Relaxed structures from a DFT study of these cases:
- H2O adsorbed on a full inhibitor layer of butylphosphonic acid (bound by BuPO3H2 → PC4H10O3* + ½ H2; 5.9 per nm²) on bare Mo(110)
- the reaction C4H10O3P* + H2O → BuPO3H2 + OH* at a full inhibitor layer of butylphosphonic acid (bound by BuPO3H2 → PC4H10O3* + ½ H2; 5.9 per nm²) on bare Mo(110)

They can include metastable forms and reference structures, such as a clean host or a free molecule. Learned potentials proposed many of the starting structures, and made any amorphous part.

A slab (C36H90Mo88O27P9), relaxed in r2SCAN+rVV10 with the first 44 atoms held:
250
Lattice="12.9631 0 0 -6.1003 11.8623 0 0 0 32.5" pbc="T T F"
Mo 6.482 0 6
Mo 9.15 0.539 6
Mo 11.819 1.078 6
Mo 1.525 1.618 6
Mo 4.194 2.157 6
Mo 6.863 2.696 6
Mo 9.532 3.235 6
Mo -0.762 3.774 6
Mo 1.906 4.314 6
Mo 4.575 4.853 6
Mo 7.244 5.392 6
Mo -3.05 5.931 6
Mo -0.381 6.47 6
Mo 2.288 7.01 6
Mo 4.957 7.549 6
Mo 7.625 8.088 6
Mo -2.669 8.627 6
Mo 0 9.166 6
Mo 2.669 9.706 6
Mo 5.338 10.245 6
Mo -4.957 10.784 6
Mo -2.288 11.323 6
Mo 0 0 8.223
Mo 2.669 0.539 8.223
Mo 5.338 1.078 8.223
Mo 8.007 1.618 8.223
Mo 10.676 2.157 8.223
Mo 0.381 2.696 8.223
Mo 3.05 3.235 8.223
Mo 5.719 3.774 8.223
Mo 8.388 4.314 8.223
Mo -1.906 4.853 8.223
Mo 0.763 5.392 8.223
Mo 3.431 5.931 8.223
Mo 6.1 6.47 8.223
Mo 8.769 7.01 8.223
Mo -1.525 7.549 8.223
Mo 1.144 8.088 8.223
Mo 3.813 8.627 8.223
Mo 6.482 9.166 8.223
Mo -3.813 9.706 8.223
Mo -1.144 10.245 8.223
Mo 1.525 10.784 8.223
Mo 4.194 11.323 8.223
Mo 6.494 0.003 10.441
Mo 11.816 1.086 10.439
Mo -0.395 6.469 10.445
Mo 2.288 6.993 10.437
Mo -2.676 8.619 10.447
Mo 2.674 9.712 10.445
Mo -2.29 11.342 10.422
Mo 9.144 0.532 10.479
Mo 1.534 1.628 10.461
Mo 4.205 2.167 10.475
Mo 6.867 2.699 10.456
Mo 9.53 3.237 10.451
Mo -0.764 3.774 10.458
Mo 1.9 4.308 10.474
Mo 4.567 4.849 10.462
Mo 7.245 5.389 10.451
Mo -3.045 5.934 10.479
Mo 4.967 7.552 10.466
Mo 7.623 8.095 10.454
Mo 0.002 9.159 10.454
Mo 5.337 10.242 10.453
Mo -4.967 10.776 10.461
Mo 1.136 8.073 12.528
Mo -1.13 10.258 12.491
Mo 2.661 0.574 12.588
Mo 5.357 1.067 12.609
Mo 8.039 1.558 12.584
Mo 10.68 2.186 12.618
Mo 0.368 2.666 12.629
Mo 5.751 3.789 12.62
Mo -1.942 4.92 12.592
Mo 0.734 5.393 12.603
Mo 3.45 5.88 12.612
Mo 6.066 6.512 12.582
Mo 8.752 7.028 12.589
Mo 3.819 8.621 12.565
Mo -3.816 9.726 12.58
Mo 4.2 11.321 12.606
Mo -6.066 11.84 12.554
Mo 3.057 3.229 12.668
Mo 8.397 4.268 12.653
Mo -1.513 7.57 12.739
Mo 6.479 9.168 12.743
Mo 1.515 10.736 12.725
O -1.208 9.125 14.382
O 7.848 0.205 14.49
O 2.878 1.601 14.544
O 1.264 9.228 14.495
O 6.8 10.632 14.464
O 3.232 4.958 14.627
O -1.84 6.337 14.618
O 6.178 7.854 14.607
O 10.789 2.532 14.749
O 3.712 8.219 14.734
O 5.29 1.029 14.814
O 0.318 2.357 14.834
O 8.363 3.935 14.798
O 5.853 3.955 14.766
O 0.749 5.325 14.766
O 8.68 6.864 14.761
O -3.734 10.147 14.794
O 4.149 11.495 14.845
P -0.022 9.385 15.326
H 1.02 1.016 15.407
H 2.736 7.465 15.43
H -0.288 11.614 15.36
P 8.967 0.118 15.536
H -0.333 4.771 15.531
P 2.073 5.377 15.534
H 7.582 6.282 15.521
P -2.973 6.79 15.546
P 5.018 8.233 15.536
H -3.004 8.957 15.547
P -5.008 10.657 15.477
P 4.028 1.5 15.554
H 9.625 2.143 15.556
P -0.937 2.71 15.627
H 4.767 3.493 15.583
P 7.109 4.193 15.612
H 4.866 10.406 15.554
O 1.18 0.246 16.031
O -0.136 10.793 15.952
O 7.073 5.653 16.146
O 2.268 6.814 16.077
O 9.104 1.526 16.178
O 4.234 2.885 16.217
O -0.886 4.167 16.153
O -2.756 8.204 16.166
O 5.167 9.644 16.167
H -0.354 7.388 16.583
H 1.65 3.428 16.831
H 9.603 4.811 16.814
H 4.66 6.222 16.769
C 0.01 8.388 16.827
H 7.495 8.737 16.819
H 2.238 10.01 16.76
H -2.625 11.36 16.779
H 11.557 0.77 16.93
H 6.696 2.241 16.903
C 3.843 0.49 17.037
C 4.975 7.233 17.031
C 7.842 9.749 17.037
C 2.637 10.989 17.022
C 7.045 3.248 17.141
C 2.003 4.436 17.061
C 9.947 5.817 17.057
H 1.064 8.252 17.063
C 11.932 1.77 17.158
H 4.885 0.344 17.338
H -1.966 5.697 17.332
H 6.017 7.136 17.338
H -4.07 9.625 17.318
H 3.67 10.801 17.333
H 3.043 4.319 17.368
H 0.006 1.634 17.475
H 8.083 3.132 17.46
H -1.735 9.223 17.825
H 0.175 5.232 17.923
H 3.128 7.959 17.922
H 2.048 1.248 17.987
H 10.119 2.608 18.004
H 5.21 4.063 17.971
H 8.139 6.583 17.979
C -0.696 8.985 18.049
H 6.067 10.556 17.991
H 0.847 11.759 17.974
C 3.104 1.101 18.222
C 1.217 5.071 18.206
C 9.19 6.428 18.235
C 4.172 7.801 18.2
C 7.115 10.37 18.226
C 1.909 11.63 18.2
C 11.153 2.419 18.301
C 6.238 3.866 18.282
H -0.216 9.927 18.32
H 8.414 0.768 18.377
H 3.519 2.09 18.441
H 1.637 6.055 18.434
H -1.369 3.391 18.537
H -3.358 7.413 18.465
H 4.574 8.779 18.479
H -5.401 11.34 18.46
H 6.671 4.832 18.556
H -1.097 7.075 18.95
H 3.84 5.884 19.113
H 5.797 1.976 19.202
H 0.868 3.2 19.206
H 8.893 4.541 19.223
C -0.642 8.03 19.234
H 6.801 8.473 19.188
H -3.26 11.079 19.229
H 10.72 0.561 19.286
H 1.706 9.778 19.287
C 4.239 6.863 19.4
C 7.206 9.458 19.445
C 3.238 0.213 19.454
C 11.167 1.53 19.538
C 6.228 2.942 19.494
C 1.27 4.19 19.45
C 9.282 5.536 19.467
H 0.403 7.798 19.468
C 2.078 10.793 19.464
H 4.302 0.063 19.674
H 2.318 4.023 19.726
H -2.626 5.385 19.724
H 5.29 6.688 19.661
H -4.703 9.286 19.694
H 3.149 10.679 19.675
H 12.207 1.314 19.813
H 7.262 2.728 19.79
H -2.382 8.816 20.257
H 4.424 3.722 20.408
H -0.535 4.946 20.384
H 7.481 6.256 20.433
H 2.438 7.566 20.381
H 5.42 10.189 20.431
H 1.475 0.953 20.474
H 9.399 2.367 20.469
C -1.335 8.581 20.47
H 0.313 11.532 20.484
C 0.516 4.775 20.635
C 3.492 7.391 20.615
C 2.537 0.79 20.676
C 10.439 2.146 20.723
C 5.463 3.513 20.678
C 8.538 6.102 20.667
C 6.475 10.012 20.659
C 1.382 11.4 20.673
H -0.858 9.503 20.811
H 7.895 0.522 20.908
H 0.939 5.736 20.936
H 2.967 1.754 20.955
H 10.907 3.085 21.026
H 5.907 4.452 21.018
H 8.95 7.068 20.967
H 3.912 8.341 20.953
H 6.904 10.965 20.977
H -1.314 7.866 21.295
H 3.536 6.688 21.45
H 2.615 0.124 21.537
H 5.456 2.821 21.523
H 0.549 4.108 21.499
H 8.594 5.43 21.527
H 6.524 9.323 21.505
H 10.437 1.477 21.585
H 1.49 10.77 21.558

A slab (C36H92Mo88O28P9), relaxed in r2SCAN+rVV10 with the first 44 atoms held:
253
Lattice="12.9631 0 0 -6.1003 11.8623 0 0 0 32.5" pbc="T T F"
Mo 6.482 0 6
Mo 9.15 0.539 6
Mo 11.819 1.078 6
Mo 1.525 1.618 6
Mo 4.194 2.157 6
Mo 6.863 2.696 6
Mo 9.532 3.235 6
Mo -0.762 3.774 6
Mo 1.906 4.314 6
Mo 4.575 4.853 6
Mo 7.244 5.392 6
Mo -3.05 5.931 6
Mo -0.381 6.47 6
Mo 2.288 7.01 6
Mo 4.957 7.549 6
Mo 7.625 8.088 6
Mo -2.669 8.627 6
Mo 0 9.166 6
Mo 2.669 9.706 6
Mo 5.338 10.245 6
Mo -4.957 10.784 6
Mo -2.288 11.323 6
Mo 0 0 8.223
Mo 2.669 0.539 8.223
Mo 5.338 1.078 8.223
Mo 8.007 1.618 8.223
Mo 10.676 2.157 8.223
Mo 0.381 2.696 8.223
Mo 3.05 3.235 8.223
Mo 5.719 3.774 8.223
Mo 8.388 4.314 8.223
Mo -1.906 4.853 8.223
Mo 0.763 5.392 8.223
Mo 3.431 5.931 8.223
Mo 6.1 6.47 8.223
Mo 8.769 7.01 8.223
Mo -1.525 7.549 8.223
Mo 1.144 8.088 8.223
Mo 3.813 8.627 8.223
Mo 6.482 9.166 8.223
Mo -3.813 9.706 8.223
Mo -1.144 10.245 8.223
Mo 1.525 10.784 8.223
Mo 4.194 11.323 8.223
Mo 9.526 3.233 10.449
Mo 7.245 5.38 10.443
Mo -0.398 6.467 10.438
Mo 2.285 6.991 10.441
Mo 7.63 8.098 10.45
Mo -2.673 8.621 10.449
Mo 2.669 9.721 10.434
Mo 5.351 10.252 10.439
Mo -2.293 11.342 10.429
Mo 6.488 0.003 10.455
Mo 9.147 0.533 10.484
Mo 11.82 1.084 10.451
Mo 1.53 1.624 10.452
Mo 4.203 2.166 10.466
Mo 6.86 2.692 10.466
Mo -0.764 3.77 10.454
Mo 1.909 4.316 10.482
Mo 4.57 4.854 10.46
Mo -3.047 5.931 10.476
Mo 4.964 7.547 10.452
Mo -0.004 9.16 10.453
Mo -4.96 10.783 10.478
Mo 6.09 6.481 12.548
Mo 1.115 8.07 12.517
Mo 3.848 8.641 12.49
Mo -1.132 10.245 12.511
Mo 2.68 0.593 12.62
Mo 5.326 1.06 12.632
Mo 8.035 1.553 12.597
Mo 10.689 2.177 12.618
Mo 0.383 2.658 12.645
Mo 3.022 3.304 12.606
Mo 5.737 3.787 12.627
Mo -1.948 4.903 12.581
Mo 0.73 5.41 12.595
Mo 8.762 7.016 12.581
Mo -3.805 9.719 12.597
Mo 4.205 11.312 12.613
Mo -6.064 11.826 12.577
Mo 8.395 4.252 12.65
Mo 3.444 5.948 12.708
Mo -1.511 7.561 12.748
Mo 6.47 9.143 12.732
Mo 1.524 10.737 12.712
O -1.174 9.092 14.409
O 7.848 0.163 14.515
O 3.718 7.664 14.489
O 6.194 7.707 14.537
O 1.317 9.135 14.52
O 6.739 10.512 14.48
O 3.12 4.72 14.602
O -1.839 6.283 14.612
O 10.803 2.397 14.74
O 0.666 5.223 14.749
O 5.289 0.917 14.842
O 2.804 1.131 14.754
O 0.34 2.369 14.797
O 5.8 3.829 14.79
O 8.32 3.766 14.767
O 8.682 6.79 14.765
O -3.81 9.965 14.828
O 4.139 11.418 14.841
P 0.027 9.302 15.345
H 2.62 7.205 15.397
P 4.946 7.938 15.394
H 4.676 10.175 15.39
H -0.211 11.513 15.391
H 1.643 0.641 15.53
H -0.462 4.701 15.532
P 1.979 5.166 15.525
H 7.628 6.135 15.489
P -5.091 10.451 15.516
P 8.971 0.052 15.554
P 4.038 1.273 15.645
H 9.664 2.055 15.571
P -0.916 2.619 15.606
H 4.72 3.301 15.571
P 7.083 4.05 15.601
P -2.97 6.721 15.551
H -3.041 8.882 15.571
O 4.862 9.359 15.987
O -0.059 10.706 15.991
O 1.14 0.003 16.144
O 7.106 5.513 16.118
O 2.231 6.594 16.099
O 9.137 1.449 16.207
O 4.149 2.715 16.198
O -0.967 4.074 16.156
O -2.742 8.126 16.18
H -0.331 7.294 16.58
H 4.62 5.964 16.692
H 1.547 3.23 16.849
H 9.594 4.724 16.793
C 0.04 8.288 16.837
H 7.266 8.487 16.751
H 2.288 9.93 16.799
H 11.612 0.668 16.897
H 6.689 2.099 16.895
C 4.933 6.984 16.923
H -2.542 11.177 16.921
C 9.934 5.728 17.049
C 7.653 9.472 17.012
C 2.665 10.92 17.047
C 11.978 1.669 17.133
C 7.025 3.111 17.133
C 1.908 4.237 17.061
H 1.093 8.143 17.081
C 3.924 0.314 17.163
H 5.976 6.897 17.22
H 2.954 4.116 17.348
H -1.983 5.607 17.338
H -4.276 9.295 17.324
H 3.706 10.762 17.349
H 0.054 1.534 17.441
H 4.958 0.182 17.492
H 8.062 3.008 17.458
H 3.105 7.751 17.832
H -1.705 9.133 17.82
H 5.861 10.262 17.942
H 2.096 1.122 18.01
H 10.166 2.511 17.984
H 5.169 3.881 17.957
H 0.102 5.044 17.953
H 8.116 6.479 17.969
H 0.872 11.678 17.995
C 4.148 7.572 18.096
C -0.674 8.88 18.057
C 1.151 4.896 18.214
C 9.165 6.323 18.228
C 6.915 10.11 18.185
C 1.932 11.551 18.226
C 3.132 0.944 18.307
C 11.195 2.303 18.283
C 6.204 3.721 18.268
H -0.184 9.811 18.348
H 8.434 0.689 18.413
H 1.571 5.888 18.405
H 4.571 8.542 18.37
H -5.627 11.099 18.384
H -1.32 3.265 18.545
H 6.61 4.704 18.525
H -3.386 7.306 18.474
H 3.561 1.919 18.556
H -1.099 6.957 18.922
H 3.804 5.655 19.004
H 10.746 0.425 19.221
H 5.837 1.83 19.219
H 8.876 4.419 19.186
C -0.658 7.909 19.231
H 6.652 8.245 19.231
H 0.862 3.043 19.265
C 4.211 6.63 19.292
H 1.74 9.685 19.292
H -3.386 10.934 19.273
C 9.256 5.413 19.448
C 7.042 9.248 19.437
C 3.157 0.041 19.534
C 11.189 1.388 19.501
C 6.226 2.817 19.495
C 1.243 4.048 19.478
H 0.379 7.677 19.502
C 2.089 10.706 19.487
H 5.258 6.446 19.558
H 2.299 3.912 19.744
H -2.653 5.266 19.709
H 8.105 9.107 19.669
H 3.157 10.612 19.722
H 12.224 1.165 19.788
H 7.267 2.65 19.797
H -1.901 11.692 19.802
H 2.415 7.346 20.238
H -2.438 8.695 20.189
H 9.406 2.203 20.421
H 4.389 3.534 20.396
H -0.567 4.784 20.414
H 7.44 6.096 20.416
C -1.404 8.445 20.445
H 5.27 10.005 20.432
H 1.385 0.851 20.484
C 3.461 7.161 20.502
H 0.285 11.404 20.462
C 6.331 9.844 20.643
C 2.43 0.639 20.729
C 10.442 1.978 20.687
C 5.436 3.373 20.67
C 0.489 4.645 20.657
C 8.498 5.952 20.652
C 1.351 11.292 20.682
H 3.888 8.107 20.847
H -0.942 9.361 20.825
H 7.834 0.422 20.929
H 0.892 5.621 20.936
H 6.759 10.812 20.912
H 2.89 1.581 21.036
H 10.904 2.912 21.017
H 5.84 4.333 20.999
H 8.895 6.92 20.968
H 3.485 6.45 21.332
H -1.444 7.708 21.252
H 10.427 1.292 21.536
H 5.456 2.692 21.523
H 0.547 4.001 21.538
H 8.56 5.27 21.503
H 6.404 9.191 21.516
H 1.448 10.66 21.567
H -3.659 11.827 21.587
H 1.883 7.91 22.199
H 0.41 8.273 22.167
O 1.172 8.244 22.753

A slab (C36H92Mo88O28P9), relaxed in r2SCAN+rVV10 with the first 44 atoms held:
253
Lattice="12.9631 0 0 -6.1003 11.8623 0 0 0 32.5" pbc="T T F"
Mo 6.482 0 6
Mo 9.15 0.539 6
Mo 11.819 1.078 6
Mo 1.525 1.618 6
Mo 4.194 2.157 6
Mo 6.863 2.696 6
Mo 9.532 3.235 6
Mo -0.762 3.774 6
Mo 1.906 4.314 6
Mo 4.575 4.853 6
Mo 7.244 5.392 6
Mo -3.05 5.931 6
Mo -0.381 6.47 6
Mo 2.288 7.01 6
Mo 4.957 7.549 6
Mo 7.625 8.088 6
Mo -2.669 8.627 6
Mo 0 9.166 6
Mo 2.669 9.706 6
Mo 5.338 10.245 6
Mo -4.957 10.784 6
Mo -2.288 11.323 6
Mo 0 0 8.223
Mo 2.669 0.539 8.223
Mo 5.338 1.078 8.223
Mo 8.007 1.618 8.223
Mo 10.676 2.157 8.223
Mo 0.381 2.696 8.223
Mo 3.05 3.235 8.223
Mo 5.719 3.774 8.223
Mo 8.388 4.314 8.223
Mo -1.906 4.853 8.223
Mo 0.763 5.392 8.223
Mo 3.431 5.931 8.223
Mo 6.1 6.47 8.223
Mo 8.769 7.01 8.223
Mo -1.525 7.549 8.223
Mo 1.144 8.088 8.223
Mo 3.813 8.627 8.223
Mo 6.482 9.166 8.223
Mo -3.813 9.706 8.223
Mo -1.144 10.245 8.223
Mo 1.525 10.784 8.223
Mo 4.194 11.323 8.223
Mo 6.495 0.003 10.442
Mo 11.816 1.086 10.44
Mo 2.287 6.993 10.44
Mo -2.675 8.618 10.448
Mo 2.672 9.711 10.447
Mo -2.291 11.338 10.421
Mo 9.144 0.533 10.481
Mo 1.528 1.621 10.451
Mo 4.204 2.166 10.47
Mo 6.869 2.7 10.454
Mo 9.535 3.239 10.453
Mo -0.76 3.777 10.462
Mo 1.901 4.309 10.47
Mo 4.571 4.853 10.452
Mo 7.246 5.389 10.452
Mo -3.044 5.935 10.48
Mo -0.392 6.471 10.451
Mo 4.964 7.549 10.471
Mo 7.619 8.093 10.452
Mo 0.001 9.161 10.456
Mo 5.334 10.241 10.455
Mo -4.969 10.773 10.459
Mo 1.133 8.083 12.539
Mo -1.13 10.262 12.495
Mo 2.656 0.56 12.587
Mo 5.355 1.07 12.605
Mo 8.041 1.569 12.583
Mo 10.684 2.19 12.624
Mo 0.37 2.665 12.627
Mo 3.073 3.202 12.609
Mo 5.741 3.795 12.615
Mo -1.937 4.922 12.597
Mo 0.758 5.392 12.619
Mo 3.44 5.87 12.636
Mo 6.064 6.512 12.582
Mo 8.748 7.026 12.588
Mo 3.81 8.622 12.57
Mo -3.818 9.726 12.578
Mo 4.196 11.325 12.606
Mo -6.066 11.839 12.551
Mo 8.4 4.268 12.65
Mo -1.512 7.569 12.743
Mo 6.479 9.17 12.742
Mo 1.509 10.741 12.733
O -1.226 9.14 14.39
O 7.849 0.224 14.489
O 2.871 1.621 14.514
O 1.239 9.256 14.52
O 6.801 10.637 14.461
O -1.839 6.336 14.62
O 6.164 7.861 14.607
O 5.844 3.973 14.747
O 3.312 5.222 14.727
O 3.706 8.287 14.737
O 5.29 1.107 14.815
O 0.33 2.375 14.832
O 10.802 2.58 14.758
O 8.351 3.934 14.793
O 0.799 5.352 14.779
O 8.676 6.849 14.754
O -3.733 10.157 14.791
O 4.15 11.506 14.84
P -0.053 9.429 15.342
H -0.302 11.666 15.342
H 1.017 1.032 15.396
P 8.972 0.134 15.533
P 4.012 1.562 15.536
H -0.275 4.791 15.545
H 7.57 6.28 15.522
P -2.979 6.782 15.543
H 2.661 7.625 15.464
P 5.01 8.258 15.536
H -3.014 8.95 15.543
P -5.006 10.669 15.474
H 9.646 2.16 15.557
P -0.917 2.741 15.632
H 4.708 3.572 15.555
P 7.095 4.194 15.604
P 2.093 5.539 15.579
H 4.883 10.423 15.568
O -0.172 10.85 15.939
O 1.183 0.261 16.019
O 7.064 5.651 16.147
O 2.155 6.998 16.101
O 9.12 1.541 16.175
O 4.161 2.968 16.175
O -0.836 4.192 16.167
O -2.775 8.197 16.164
O 5.184 9.663 16.179
H -0.382 7.468 16.663
H 2.233 10.027 16.745
H 9.599 4.801 16.806
H 4.629 6.246 16.754
H 7.501 8.756 16.827
H -2.622 11.434 16.783
H 11.566 0.794 16.919
H 6.666 2.236 16.878
H 1.696 3.587 16.873
C -0.05 8.484 16.882
C 3.835 0.57 17.031
C 4.96 7.249 17.024
C 7.847 9.769 17.038
C 2.633 11.003 17.016
C 7.02 3.239 17.126
C 2.032 4.598 17.111
C 9.939 5.808 17.052
C 11.943 1.791 17.156
H 0.998 8.383 17.157
H 4.877 0.437 17.34
H -1.975 5.692 17.333
H 6.004 7.132 17.32
H -4.065 9.649 17.319
H 3.663 10.812 17.333
H 8.057 3.113 17.445
H 3.07 4.495 17.434
H 0.015 1.652 17.477
H -1.838 9.307 17.817
H 0.171 5.349 17.938
H 3.132 7.979 17.944
H 0.841 11.789 17.948
H 2.026 1.322 17.957
H 10.129 2.64 17.994
H 5.186 4.046 17.959
H 8.124 6.571 17.965
H 6.075 10.591 17.985
C -0.8 9.095 18.069
C 3.08 1.184 18.205
C 1.211 5.213 18.243
C 9.173 6.417 18.226
C 4.179 7.821 18.206
C 7.119 10.396 18.224
C 1.897 11.644 18.189
C 11.158 2.436 18.298
C 6.215 3.856 18.269
H -0.345 10.052 18.334
H 8.413 0.775 18.38
H 3.485 2.177 18.422
H -1.355 3.401 18.55
H 6.645 4.824 18.54
H 1.599 6.208 18.479
H -3.377 7.401 18.461
H 4.588 8.798 18.478
H -5.39 11.361 18.462
H -1.162 7.185 18.987
H 3.894 5.893 19.113
H 5.79 1.964 19.192
H 0.897 3.329 19.231
H 8.867 4.529 19.21
H 6.799 8.495 19.173
H -3.268 11.161 19.215
H 10.694 0.572 19.257
C -0.756 8.161 19.274
H 1.646 9.787 19.254
C 3.206 0.303 19.443
C 4.265 6.881 19.403
C 7.198 9.48 19.442
C 2.032 10.794 19.449
C 11.152 1.532 19.524
C 6.212 2.933 19.482
C 1.258 4.333 19.487
C 9.259 5.522 19.457
H 0.287 7.975 19.556
H 4.268 0.172 19.684
H -2.65 5.368 19.716
H 5.316 6.736 19.678
H -4.714 9.309 19.702
H 3.097 10.663 19.677
H 12.186 1.3 19.805
H 7.248 2.728 19.779
H 2.303 4.201 19.794
H -2.56 8.896 20.217
H 2.431 7.53 20.334
H 1.41 1.004 20.433
H 4.402 3.699 20.392
H -0.604 4.999 20.374
H 7.458 6.247 20.42
H 5.399 10.205 20.409
H 0.263 11.569 20.428
H 9.384 2.372 20.455
C -1.514 8.705 20.474
C 0.448 4.889 20.65
C 3.482 7.387 20.605
C 6.451 10.025 20.649
C 2.473 0.868 20.651
C 10.421 2.142 20.711
C 5.442 3.499 20.665
C 8.514 6.088 20.657
C 1.32 11.399 20.65
H -1.08 9.644 20.822
H 7.856 0.503 20.915
H 2.874 1.845 20.931
H 10.894 3.075 21.026
H 5.879 4.441 21.005
H 0.805 5.877 20.95
H 8.93 7.052 20.959
H 3.872 8.348 20.952
H 6.876 10.975 20.981
H -1.489 8.006 21.312
H 3.53 6.675 21.434
H 2.556 0.208 21.516
H 5.438 2.806 21.508
H 0.497 4.231 21.521
H 8.565 5.414 21.515
H 6.489 9.33 21.491
H 1.373 10.747 21.524
H 10.411 1.463 21.567
H 1.908 8.076 22.278
O 1.115 8.393 22.722
H 0.964 7.755 23.424
